Relaxed structures: Ru2CuAl3

Hydrostatic pressure was applied to Ru2CuAl3. The atoms and the lattice relaxed at each pressure.

Ru2CuAl3 (Cmmm), relaxed in SOGGA (VASP):
{"group": "Cmmm", "cell": {"a": 4.116, "b": 12.457, "c": 3.037}, "sites": [["Al", "2c", 0, 0.5, 0.5], ["Al", "4j", 0, 0.1729, 0.5], ["Cu", "2a", 0, 0, 0], ["Ru", "4i", 0, 0.3407, 0]]}

Ru2CuAl3 (Cmmm), relaxed in r2SCAN+SOC (our DFT code):
{"group": "Cmmm", "cell": {"a": 4.126, "b": 12.495, "c": 3.051}, "sites": [["Al", "2c", 0, 0.5, 0.5], ["Al", "4j", 0, 0.1734, 0.5], ["Cu", "2a", 0, 0, 0], ["Ru", "4i", 0, 0.341, 0]]}

Ru2CuAl3 (Cmmm), at 2.5 GPa, relaxed in r2SCAN (our DFT code):
{"group": "Cmmm", "cell": {"a": 4.109, "b": 12.436, "c": 3.039}, "sites": [["Al", "2c", 0, 0.5, 0.5], ["Al", "4j", 0, 0.1731, 0.5], ["Cu", "2a", 0, 0, 0], ["Ru", "4i", 0, 0.341, 0]]}

Ru2CuAl3 (Cmmm), at 2.5 GPa, relaxed in PBEsol (our DFT code):
{"group": "Cmmm", "cell": {"a": 4.102, "b": 12.419, "c": 3.032}, "sites": [["Al", "2c", 0, 0.5, 0.5], ["Al", "4j", 0, 0.1728, 0.5], ["Cu", "2a", 0, 0, 0], ["Ru", "4i", 0, 0.3408, 0]]}

Ru2CuAl3 (Cmmm), at 2.5 GPa, relaxed in SOGGA (VASP):
{"group": "Cmmm", "cell": {"a": 4.098, "b": 12.397, "c": 3.026}, "sites": [["Al", "2c", 0, 0.5, 0.5], ["Al", "4j", 0, 0.1726, 0.5], ["Cu", "2a", 0, 0, 0], ["Ru", "4i", 0, 0.3406, 0]]}

Ru2CuAl3 (Cmmm), at 2.5 GPa, relaxed in r2SCAN+SOC (our DFT code):
{"group": "Cmmm", "cell": {"a": 4.109, "b": 12.435, "c": 3.039}, "sites": [["Al", "2c", 0, 0.5, 0.5], ["Al", "4j", 0, 0.1731, 0.5], ["Cu", "2a", 0, 0, 0], ["Ru", "4i", 0, 0.341, 0]]}

Ru2CuAl3 (Cmmm), at 2.5 GPa, relaxed in HSE06 (our DFT code):
{"group": "Cmmm", "cell": {"a": 4.094, "b": 12.417, "c": 3.044}, "sites": [["Al", "2c", 0, 0.5, 0.5], ["Al", "4j", 0, 0.1746, 0.5], ["Cu", "2a", 0, 0, 0], ["Ru", "4i", 0, 0.3416, 0]]}

Ru2CuAl3 (Cmmm), at 5 GPa, relaxed in r2SCAN (our DFT code):
{"group": "Cmmm", "cell": {"a": 4.092, "b": 12.38, "c": 3.028}, "sites": [["Al", "2c", 0, 0.5, 0.5], ["Al", "4j", 0, 0.1728, 0.5], ["Cu", "2a", 0, 0, 0], ["Ru", "4i", 0, 0.3409, 0]]}

Ru2CuAl3 (Cmmm), at 5 GPa, relaxed in PBEsol (our DFT code):
{"group": "Cmmm", "cell": {"a": 4.085, "b": 12.361, "c": 3.022}, "sites": [["Al", "2c", 0, 0.5, 0.5], ["Al", "4j", 0, 0.1725, 0.5], ["Cu", "2a", 0, 0, 0], ["Ru", "4i", 0, 0.3407, 0]]}

Ru2CuAl3 (Cmmm), at 5 GPa, relaxed in SOGGA (VASP):
{"group": "Cmmm", "cell": {"a": 4.082, "b": 12.341, "c": 3.016}, "sites": [["Al", "2c", 0, 0.5, 0.5], ["Al", "4j", 0, 0.1724, 0.5], ["Cu", "2a", 0, 0, 0], ["Ru", "4i", 0, 0.3405, 0]]}

Ru2CuAl3 (Cmmm), at 5 GPa, relaxed in r2SCAN+SOC (our DFT code):
{"group": "Cmmm", "cell": {"a": 4.092, "b": 12.379, "c": 3.029}, "sites": [["Al", "2c", 0, 0.5, 0.5], ["Al", "4j", 0, 0.1728, 0.5], ["Cu", "2a", 0, 0, 0], ["Ru", "4i", 0, 0.3409, 0]]}

Ru2CuAl3 (Cmmm), at 5 GPa, relaxed in HSE06 (our DFT code):
{"group": "Cmmm", "cell": {"a": 4.077, "b": 12.361, "c": 3.034}, "sites": [["Al", "2c", 0, 0.5, 0.5], ["Al", "4j", 0, 0.1743, 0.5], ["Cu", "2a", 0, 0, 0], ["Ru", "4i", 0, 0.3415, 0]]}

Ru2CuAl3 (Cmmm), at 7.5 GPa, relaxed in r2SCAN (our DFT code):
{"group": "Cmmm", "cell": {"a": 4.077, "b": 12.326, "c": 3.018}, "sites": [["Al", "2c", 0, 0.5, 0.5], ["Al", "4j", 0, 0.1725, 0.5], ["Cu", "2a", 0, 0, 0], ["Ru", "4i", 0, 0.3408, 0]]}

Ru2CuAl3 (Cmmm), at 7.5 GPa, relaxed in PBEsol (our DFT code):
{"group": "Cmmm", "cell": {"a": 4.07, "b": 12.307, "c": 3.012}, "sites": [["Al", "2c", 0, 0.5, 0.5], ["Al", "4j", 0, 0.1723, 0.5], ["Cu", "2a", 0, 0, 0], ["Ru", "4i", 0, 0.3407, 0]]}

Ru2CuAl3 (Cmmm), at 7.5 GPa, relaxed in SOGGA (VASP):
{"group": "Cmmm", "cell": {"a": 4.066, "b": 12.288, "c": 3.006}, "sites": [["Al", "2c", 0, 0.5, 0.5], ["Al", "4j", 0, 0.1721, 0.5], ["Cu", "2a", 0, 0, 0], ["Ru", "4i", 0, 0.3404, 0]]}

Ru2CuAl3 (Cmmm), at 7.5 GPa, relaxed in r2SCAN+SOC (our DFT code):
{"group": "Cmmm", "cell": {"a": 4.077, "b": 12.325, "c": 3.019}, "sites": [["Al", "2c", 0, 0.5, 0.5], ["Al", "4j", 0, 0.1725, 0.5], ["Cu", "2a", 0, 0, 0], ["Ru", "4i", 0, 0.3408, 0]]}

Ru2CuAl3 (Cmmm), at 7.5 GPa, relaxed in HSE06 (our DFT code):
{"group": "Cmmm", "cell": {"a": 4.061, "b": 12.309, "c": 3.023}, "sites": [["Al", "2c", 0, 0.5, 0.5], ["Al", "4j", 0, 0.174, 0.5], ["Cu", "2a", 0, 0, 0], ["Ru", "4i", 0, 0.3414, 0]]}
